Relaxed structures from a DFT study of the gas-phase abstraction TiCpCl3 + SiH3 → TiCpCl2 + SiH3Cl

They can include metastable forms and fragments. Learned potentials proposed many of the starting structures.

The products' complex (5 C, 3 Cl, 8 H, 1 Si and 1 Ti atoms, doublet), relaxed in ωB97X-D3(BJ):
18
pbc="F F F"
Ti -0.077 -0.573 0.119
C 1.482 -0.502 -1.627
H 2.537 -0.632 -1.391
C 0.557 -1.537 -1.909
H 0.782 -2.604 -1.944
C -0.724 -0.95 -2.092
H -1.651 -1.49 -2.28
C -0.598 0.445 -1.896
H -1.406 1.175 -1.949
C 0.771 0.722 -1.605
H 1.194 1.7 -1.373
Cl 1.631 -0.536 1.669
Cl -0.914 1.608 1.19
Cl -1.703 -1.91 0.921
Si -0.497 1.285 3.237
H 0.867 1.764 3.509
H -1.496 2.165 3.887
H -0.755 -0.13 3.535

The reactants' complex (5 C, 3 Cl, 8 H, 1 Si and 1 Ti atoms, doublet), relaxed in ωB97X-D3(BJ):
18
pbc="F F F"
Ti -0.317 -1.131 -0.413
C -0.056 0.422 1.304
H 0.934 0.835 1.488
C -0.577 -0.776 1.864
H -0.052 -1.44 2.55
C -1.869 -0.987 1.324
H -2.515 -1.839 1.526
C -2.133 0.057 0.404
H -3.014 0.146 -0.23
C -1.016 0.935 0.404
H -0.894 1.813 -0.228
Cl -1.134 -3.165 -0.677
Cl 1.86 -1.476 -0.203
Cl -0.522 -0.229 -2.42
Si 2.705 1.403 -1.841
H 1.716 1.849 -0.821
H 4.003 1.101 -1.179
H 2.882 2.484 -2.853
